Relaxed surfaces of Sr14Ge11N6 (Pmmn)

Miller indices refer to the conventional cell with roughly a = 4.0 Å, b = 41.8 Å, c = 9.0 Å. A slab's termination, or an adsorbate's site, needn't be the most stable one. Unless it was free, the lattice is the bulk crystal's, which may come from another functional.

A (001) slab (44 Ge, 24 N and 56 Sr atoms), relaxed in r2SCAN+rVV10:
124
Lattice="3.9642 0 0 0 41.8196 0 0 0 34.5487" pbc="T T F"
Sr 0.991 28.904 7.919
Sr 0.991 33.826 7.919
Ge 2.973 31.365 7.994
N 2.973 29.85 9.199
N 2.973 32.88 9.199
Ge 0.991 25.858 9.493
Ge 0.991 36.871 9.493
Sr 0.991 3.854 9.645
Sr 0.991 17.056 9.645
Ge 2.973 1.381 9.866
Ge 2.973 19.529 9.866
Sr 0.991 22.135 9.911
Sr 0.991 40.595 9.911
Ge 2.973 24.747 10.526
Sr 0.991 31.365 10.455
Ge 2.973 37.982 10.526
N 2.973 3.007 10.931
N 2.973 17.903 10.931
Sr 2.973 28.034 10.906
Sr 2.973 34.695 10.906
Ge 0.991 6.991 11.16
Sr 0.991 10.455 11.222
Ge 0.991 13.919 11.16
N 2.973 20.919 11.159
N 2.973 41.811 11.159
Ge 2.973 8.13 12.226
Ge 2.973 12.779 12.226
Sr 0.991 1.464 12.334
Sr 0.991 19.446 12.334
Sr 2.973 4.808 12.624
Sr 2.973 16.102 12.624
Sr 0.991 25.677 12.974
Sr 0.991 37.053 12.974
Sr 2.973 22.407 13.242
Ge 0.991 29.025 13.174
Ge 0.991 33.704 13.174
Sr 2.973 40.322 13.242
Sr 2.973 31.365 14.09
Ge 2.973 27.885 14.275
Ge 2.973 34.844 14.275
N 0.991 20.922 14.366
N 0.991 41.807 14.366
Sr 0.991 7.178 14.624
Sr 0.991 13.732 14.624
N 0.991 23.884 14.619
N 0.991 38.845 14.619
Ge 0.991 3.831 14.97
Sr 2.973 10.455 15.018
Ge 0.991 17.078 14.97
Ge 0.991 22.298 15.646
Ge 0.991 40.431 15.646
Sr 2.973 1.253 15.683
Sr 2.973 19.656 15.683
Ge 2.973 5.018 15.985
Ge 2.973 15.892 15.985
Sr 2.973 24.846 16.125
Sr 2.973 37.884 16.125
N 0.991 8.97 16.242
N 0.991 11.94 16.242
Sr 0.991 28.838 16.756
Sr 0.991 33.892 16.756
Ge 2.973 31.365 17.156
Ge 0.991 10.455 17.392
Sr 2.973 7.928 17.793
Sr 2.973 12.982 17.793
N 2.973 29.879 18.307
N 2.973 32.85 18.307
Sr 0.991 3.936 18.424
Sr 0.991 16.974 18.424
Ge 0.991 25.927 18.563
Ge 0.991 36.802 18.563
Ge 2.973 1.389 18.903
Ge 2.973 19.521 18.903
Sr 0.991 22.163 18.866
Sr 0.991 40.566 18.866
Sr 0.991 31.365 19.531
Ge 2.973 24.741 19.579
Ge 2.973 37.988 19.579
N 2.973 2.974 19.93
N 2.973 17.935 19.93
Sr 2.973 28.088 19.925
Sr 2.973 34.642 19.925
N 2.973 0.012 20.183
N 2.973 20.897 20.183
Ge 0.991 6.975 20.274
Ge 0.991 13.934 20.274
Sr 0.991 10.455 20.458
Sr 0.991 1.497 21.307
Sr 0.991 19.412 21.307
Ge 2.973 8.115 21.375
Ge 2.973 12.795 21.375
Sr 2.973 4.767 21.575
Sr 2.973 16.143 21.575
Sr 0.991 25.718 21.924
Sr 0.991 37.011 21.924
Sr 2.973 22.374 22.214
Sr 2.973 40.356 22.214
Ge 0.991 29.04 22.323
Ge 0.991 33.689 22.323
Sr 2.973 31.365 23.326
N 0.991 0.009 23.39
N 0.991 20.901 23.39
Ge 2.973 27.901 23.388
Ge 2.973 34.829 23.388
Sr 0.991 7.125 23.642
Sr 0.991 13.785 23.642
N 0.991 23.916 23.618
N 0.991 38.813 23.618
Ge 0.991 3.837 24.023
Ge 0.991 17.072 24.023
Sr 2.973 10.455 24.093
Sr 2.973 1.225 24.638
Sr 2.973 19.685 24.638
Ge 0.991 22.291 24.683
Ge 0.991 40.439 24.683
Sr 2.973 24.763 24.904
Sr 2.973 37.966 24.904
Ge 2.973 4.949 25.056
Ge 2.973 15.961 25.056
N 0.991 8.94 25.35
N 0.991 11.97 25.35
Sr 2.973 7.994 26.629
Ge 0.991 10.455 26.555
Sr 2.973 12.916 26.629

A (001) slab (44 Ge, 24 N and 56 Sr atoms), relaxed in r2SCAN+rVV10:
124
Lattice="3.9642 0 0 0 41.8196 0 0 0 33.0856" pbc="T T F"
Sr 0.991 25.699 7.687
Sr 0.991 37.03 7.687
Sr 2.973 22.321 8.135
Sr 2.973 40.408 8.135
Ge 0.991 28.954 8.203
Ge 0.991 33.776 8.203
Sr 2.973 31.365 8.541
Ge 2.973 27.764 9.088
Ge 2.973 34.965 9.088
N 0.991 20.991 9.246
N 0.991 41.739 9.246
N 0.991 23.935 9.326
N 0.991 38.795 9.326
Sr 0.991 7.102 9.36
Sr 0.991 13.808 9.36
Sr 2.973 10.455 9.76
Ge 0.991 3.884 9.968
Ge 0.991 17.026 9.968
Sr 2.973 1.33 10.273
Sr 2.973 19.58 10.273
Ge 0.991 22.395 10.465
Ge 0.991 40.334 10.465
Ge 2.973 5.119 10.792
Ge 2.973 15.791 10.792
N 0.991 8.967 10.907
N 0.991 11.943 10.907
Sr 2.973 24.888 10.889
Sr 2.973 37.842 10.889
Sr 0.991 28.822 11.542
Sr 0.991 33.907 11.542
Ge 2.973 31.365 11.808
Ge 0.991 10.455 12.075
Sr 2.973 7.952 12.551
Sr 2.973 12.958 12.551
N 2.973 29.882 12.993
N 2.973 32.848 12.993
Sr 0.991 3.962 13.271
Sr 0.991 16.948 13.271
Ge 0.991 25.9 13.35
Ge 0.991 36.83 13.35
Sr 0.991 22.168 13.643
Sr 0.991 40.561 13.643
Ge 2.973 1.39 13.658
Ge 2.973 19.52 13.658
Sr 0.991 31.365 14.198
Ge 2.973 24.742 14.368
Ge 2.973 37.988 14.368
N 2.973 2.976 14.691
N 2.973 17.934 14.691
Sr 2.973 28.085 14.66
Sr 2.973 34.644 14.66
N 2.973 0.016 14.94
N 2.973 20.894 14.94
Ge 0.991 6.979 15.015
Ge 0.991 13.931 15.015
Sr 0.991 10.455 15.197
Sr 0.991 1.483 16.094
Ge 2.973 8.126 16.095
Ge 2.973 12.784 16.095
Sr 0.991 19.427 16.094
Sr 2.973 4.782 16.348
Sr 2.973 16.128 16.348
Sr 0.991 25.692 16.737
Sr 0.991 37.038 16.737
Sr 2.973 22.393 16.992
Ge 0.991 29.036 16.99
Ge 0.991 33.694 16.99
Sr 2.973 40.336 16.992
Sr 2.973 31.365 17.889
N 0.991 20.926 18.146
Ge 2.973 27.889 18.071
Ge 2.973 34.841 18.071
N 0.991 41.804 18.146
Sr 0.991 7.175 18.425
Sr 0.991 13.734 18.425
N 0.991 23.885 18.395
N 0.991 38.844 18.395
Ge 0.991 3.832 18.717
Ge 0.991 17.078 18.717
Sr 2.973 10.455 18.887
Sr 2.973 1.258 19.443
Sr 2.973 19.651 19.443
Ge 0.991 22.3 19.428
Ge 0.991 40.429 19.428
Ge 2.973 4.99 19.736
Ge 2.973 15.92 19.736
Sr 2.973 24.872 19.814
Sr 2.973 37.858 19.814
N 0.991 8.972 20.093
N 0.991 11.938 20.093
Sr 0.991 28.861 20.534
Sr 0.991 33.868 20.534
Ge 2.973 31.365 21.01
Ge 0.991 10.455 21.277
Sr 2.973 7.912 21.543
Sr 2.973 12.998 21.543
Sr 0.991 3.978 22.197
Sr 0.991 16.932 22.197
N 2.973 29.876 22.179
N 2.973 32.853 22.179
Ge 0.991 26.029 22.294
Ge 0.991 36.7 22.294
Ge 2.973 1.485 22.621
Ge 2.973 19.424 22.621
Sr 0.991 22.239 22.812
Sr 0.991 40.49 22.812
Ge 2.973 24.794 23.118
Ge 2.973 37.936 23.118
Sr 0.991 31.365 23.325
Sr 2.973 28.012 23.725
Sr 2.973 34.718 23.725
N 2.973 0.081 23.839
N 2.973 3.025 23.76
N 2.973 17.885 23.76
N 2.973 20.829 23.839
Ge 0.991 6.855 23.998
Ge 0.991 14.055 23.998
Sr 0.991 10.455 24.544
Ge 2.973 8.044 24.883
Ge 2.973 12.866 24.883
Sr 0.991 1.411 24.951
Sr 0.991 19.499 24.951
Sr 2.973 4.79 25.399
Sr 2.973 16.12 25.399

A (011) slab (44 Ge, 24 N and 56 Sr atoms), relaxed in r2SCAN+rVV10:
124
Lattice="3.9642 0 0 0 42.7818 0 0 0 32.9065" pbc="T T F"
Sr 2.973 8.965 7.695
Sr 0.991 5.491 7.929
Ge 0.991 24.559 7.969
Sr 2.973 39.657 8.514
N 0.991 10.505 8.618
Sr 2.973 26.965 8.578
Sr 0.991 36.254 8.782
Sr 0.991 21.118 9.028
N 0.991 7.576 9.112
Ge 0.991 2.426 9.197
Ge 2.973 23.734 9.24
N 0.991 41.186 9.329
Ge 2.973 18.57 9.507
Sr 2.973 11.797 9.732
Sr 0.991 16.122 9.715
Ge 2.973 3.8 9.763
Sr 2.973 0.003 10.034
Ge 0.991 9.242 10.001
Ge 0.991 33.173 9.955
N 0.991 38.322 10.016
N 2.973 20.172 10.505
Ge 2.973 34.521 10.585
Ge 0.991 28.402 10.681
Sr 2.973 30.916 10.842
Ge 0.991 40.066 10.811
Sr 2.973 6.927 10.906
N 2.973 17.192 10.868
Sr 0.991 25.144 11.317
Sr 2.973 37.716 11.743
Ge 0.991 13.45 11.938
Sr 0.991 18.963 11.933
Ge 2.973 27.536 11.987
Sr 2.973 22.031 12.236
Sr 0.991 3.206 12.428
Sr 2.973 15.791 12.898
Sr 0.991 9.968 12.977
Ge 2.973 12.463 13.168
Sr 0.991 34.004 13.197
Ge 2.973 0.768 13.341
N 0.991 23.745 13.31
Ge 0.991 6.536 13.544
N 0.991 20.797 13.635
Sr 0.991 40.951 13.871
N 2.973 2.532 14.029
Ge 2.973 31.552 14.008
Sr 0.991 29.026 14.168
Ge 2.973 7.875 14.369
Ge 0.991 37.241 14.358
Sr 2.973 24.999 14.523
Ge 0.991 22.397 14.619
N 2.973 33.263 14.822
N 2.973 42.468 14.877
Ge 0.991 17.163 15.029
Ge 2.973 38.586 15.116
Sr 2.973 19.83 15.155
Sr 2.973 4.644 15.279
Sr 0.991 13.813 15.404
N 2.973 30.372 15.495
Sr 0.991 1.359 15.708
Sr 2.973 35.372 16.075
Ge 2.973 16.207 16.252
Sr 0.991 32.069 16.319
Sr 2.973 10.712 16.588
Ge 0.991 26.575 16.655
Sr 0.991 7.41 16.832
Sr 2.973 41.423 17.199
N 0.991 12.409 17.411
Sr 2.973 28.969 17.503
Sr 0.991 38.138 17.627
Ge 0.991 4.196 17.791
Sr 0.991 22.952 17.751
Ge 2.973 25.619 17.877
N 0.991 0.314 18.029
N 0.991 9.519 18.084
Ge 2.973 20.385 18.287
Sr 0.991 17.783 18.384
Ge 2.973 5.541 18.548
Ge 0.991 34.907 18.537
Sr 2.973 13.756 18.738
Ge 0.991 11.229 18.899
N 0.991 40.25 18.878
Sr 2.973 1.831 19.035
N 2.973 21.985 19.272
Ge 2.973 36.246 19.362
N 2.973 19.037 19.597
Ge 0.991 42.013 19.566
Sr 2.973 8.778 19.71
Ge 0.991 30.318 19.739
Sr 2.973 32.813 19.93
Sr 0.991 26.991 20.008
Sr 2.973 39.576 20.478
Sr 0.991 20.75 20.67
Ge 0.991 15.245 20.92
Sr 2.973 23.819 20.974
Ge 2.973 29.331 20.969
Sr 0.991 5.066 21.164
Sr 2.973 17.638 21.589
N 0.991 25.589 22.039
Sr 0.991 35.855 22.001
Ge 2.973 2.716 22.095
Sr 0.991 11.866 22.064
Ge 2.973 14.38 22.226
Ge 0.991 8.261 22.322
N 0.991 22.61 22.402
Sr 0.991 -0.003 22.873
N 2.973 4.46 22.89
Ge 2.973 33.539 22.906
Ge 2.973 9.609 22.952
Ge 0.991 38.981 23.143
Sr 2.973 26.66 23.191
Sr 0.991 30.985 23.175
Ge 0.991 24.212 23.399
N 2.973 1.596 23.578
Ge 0.991 19.048 23.666
Ge 2.973 40.356 23.709
N 2.973 35.206 23.794
Sr 2.973 21.664 23.878
Sr 2.973 6.528 24.125
Sr 0.991 15.817 24.329
N 2.973 32.277 24.288
Sr 0.991 3.125 24.392
Ge 2.973 18.223 24.937
Sr 2.973 37.29 24.977
Sr 0.991 33.817 25.212

A (010) slab (22 Ge, 12 N and 28 Sr atoms), relaxed in r2SCAN+rVV10 with the first 46 atoms held:
62
Lattice="3.9642 0 0 0 9.0221 0 0 0 55.2442" pbc="T T F"
N 0.991 1.595 12.666
N 2.973 7.427 12.694
Sr 2.973 2.915 13.927
Ge 2.973 6.157 14.072
Sr 0.991 8.58 14.168
N 2.973 7.176 15.656
Ge 0.991 2.212 16.493
Sr 0.991 5.684 16.622
Sr 2.973 8.843 17.447
Ge 2.973 3.233 17.66
Ge 0.991 7.524 19.636
Sr 0.991 1.907 19.829
Sr 2.973 5.063 20.605
Ge 2.973 8.598 20.784
N 0.991 3.522 21.647
Sr 2.973 2.323 23.135
Ge 0.991 4.675 23.135
Sr 0.991 7.741 23.135
N 0.991 3.522 24.623
Ge 2.973 8.598 25.486
Sr 2.973 5.063 25.665
Sr 0.991 1.907 26.441
Ge 0.991 7.524 26.634
Ge 2.973 3.233 28.61
Sr 2.973 8.843 28.824
Sr 0.991 5.684 29.648
Ge 0.991 2.212 29.777
N 2.973 7.176 30.614
Sr 0.991 8.58 32.102
Ge 2.973 6.157 32.198
Sr 2.973 2.915 32.343
N 0.991 1.595 33.604
N 2.973 7.427 33.576
Sr 0.991 6.107 34.837
Ge 0.991 2.865 34.982
Sr 2.973 0.442 35.078
N 0.991 1.846 36.566
Ge 2.973 6.811 37.403
Sr 2.973 3.338 37.532
Sr 0.991 0.179 38.356
Ge 0.991 5.79 38.57
Ge 2.973 1.498 40.546
Sr 2.973 7.115 40.739
Sr 0.991 3.959 41.515
Ge 0.991 0.424 41.694
N 2.973 5.5 42.557
Sr 0.991 0.19 7.89
Ge 0.991 5.803 8.028
Sr 2.973 3.442 8.885
Ge 2.973 6.987 8.874
N 0.991 1.827 9.663
Sr 2.973 0.46 11.193
Ge 0.991 2.86 11.285
Sr 0.991 6.115 11.51
Sr 2.973 1.254 43.953
Ge 2.973 4.347 44.051
Sr 0.991 6.689 44.064
N 2.973 5.481 45.586
Ge 0.991 0.315 46.302
Sr 0.991 3.845 46.501
Ge 2.973 1.439 47.307
Sr 2.973 7.118 47.391

A (021) slab (44 Ge, 24 N and 56 Sr atoms), relaxed in r2SCAN+rVV10 with the first 60 atoms held:
124
Lattice="3.9642 0 0 0 45.5464 0 0 0 31.8065" pbc="T T F"
Sr 2.973 10.354 12.146
N 2.973 15.735 12.125
Ge 2.973 37.595 12.121
N 0.991 6.054 12.323
Sr 2.973 20.741 12.458
Ge 2.973 30.52 12.49
Ge 0.991 7.877 12.792
Sr 0.991 17.657 12.824
N 2.973 32.344 12.959
Sr 0.991 28.044 13.136
Ge 0.991 0.803 13.161
N 0.991 22.662 13.157
Ge 2.973 2.279 13.636
Sr 2.973 40.781 13.637
Sr 2.973 34.652 13.722
Ge 0.991 12.219 14.022
N 0.991 19.844 14.1
Sr 2.973 24.141 14.145
N 2.973 29.611 14.139
N 0.991 42.591 14.111
Sr 2.973 5.708 14.15
Sr 2.973 14.751 14.365
Ge 0.991 21.612 14.72
Sr 0.991 31.452 14.65
Sr 0.991 37.667 14.694
Sr 2.973 44.272 14.823
Ge 2.973 11.59 15.462
N 0.991 39.971 15.515
Sr 0.991 9.092 15.607
Sr 2.973 19.209 15.811
Ge 0.991 41.829 15.823
Ge 0.991 26.065 15.984
Ge 0.991 16.574 16.182
Ge 0.991 34.699 16.241
Sr 0.991 2.297 16.298
Sr 2.973 28.582 16.341
Ge 0.991 5.793 16.794
Ge 2.973 36.179 16.772
Sr 0.991 13.39 17.225
Ge 2.973 7.273 17.325
Sr 2.973 39.675 17.268
Ge 2.973 25.398 17.384
Ge 2.973 15.907 17.582
Ge 2.973 0.143 17.743
Sr 0.991 22.764 17.755
Sr 2.973 32.88 17.959
N 2.973 2.001 18.051
Ge 0.991 30.382 18.103
Sr 0.991 43.247 18.743
Ge 2.973 20.361 18.846
Sr 2.973 4.305 18.872
Sr 2.973 10.52 18.916
Sr 0.991 27.221 19.201
N 0.991 12.361 19.427
Sr 0.991 17.831 19.421
Sr 0.991 36.264 19.416
N 2.973 22.128 19.466
Ge 2.973 29.753 19.544
N 2.973 44.927 19.455
Sr 0.991 7.32 19.844
Ge 0.991 22.466 7.814
Sr 2.973 24.951 7.976
Ge 0.991 13.159 8.123
Ge 0.991 31.414 8.153
Sr 0.991 44.291 8.226
Ge 0.991 2.206 8.586
Ge 2.973 32.757 8.625
Sr 0.991 9.804 8.947
Ge 2.973 3.642 9.018
Ge 2.973 12.138 9.179
Ge 2.973 21.852 9.197
Sr 2.973 35.912 9.158
Sr 2.973 29.294 9.449
Ge 2.973 42.089 9.417
Sr 0.991 19.202 9.517
N 2.973 43.99 9.746
Ge 0.991 26.782 9.78
Sr 0.991 39.715 10.424
Ge 2.973 16.801 10.539
Sr 2.973 0.732 10.649
Sr 2.973 6.818 10.663
Sr 0.991 23.675 10.969
N 0.991 8.746 11.094
Sr 0.991 14.332 11.124
N 2.973 18.576 11.179
Ge 2.973 26.17 11.228
Sr 0.991 32.72 11.226
N 2.973 41.336 11.156
Sr 0.991 3.744 11.569
Ge 0.991 36.118 11.617
Sr 0.991 43.131 11.656
Sr 0.991 1.207 19.924
Ge 0.991 39.671 19.979
Sr 2.973 13.937 20.34
N 2.973 19.326 20.461
Ge 2.973 41.137 20.546
N 0.991 9.64 20.7
Sr 2.973 24.303 20.719
Ge 2.973 34.116 20.727
Sr 0.991 21.225 21.044
Ge 0.991 11.498 21.123
N 2.973 35.923 21.262
Ge 0.991 4.459 21.412
N 0.991 26.214 21.437
Sr 0.991 31.669 21.501
Sr 2.973 44.315 21.86
Ge 2.973 5.866 21.962
Sr 2.973 38.178 22.029
Ge 0.991 15.892 22.153
N 2.973 33.169 22.343
Sr 2.973 9.256 22.357
N 0.991 23.359 22.431
Sr 2.973 27.525 22.375
N 0.991 0.882 22.475
Sr 2.973 18.368 22.71
Sr 0.991 34.845 22.934
Sr 2.973 2.369 23.086
Ge 0.991 25.178 23.054
Sr 0.991 41.393 23.197
N 0.991 43.681 23.312
Ge 2.973 15.206 23.476
Sr 0.991 12.949 23.947
Sr 2.973 22.913 23.952
Ge 0.991 45.35 24.041
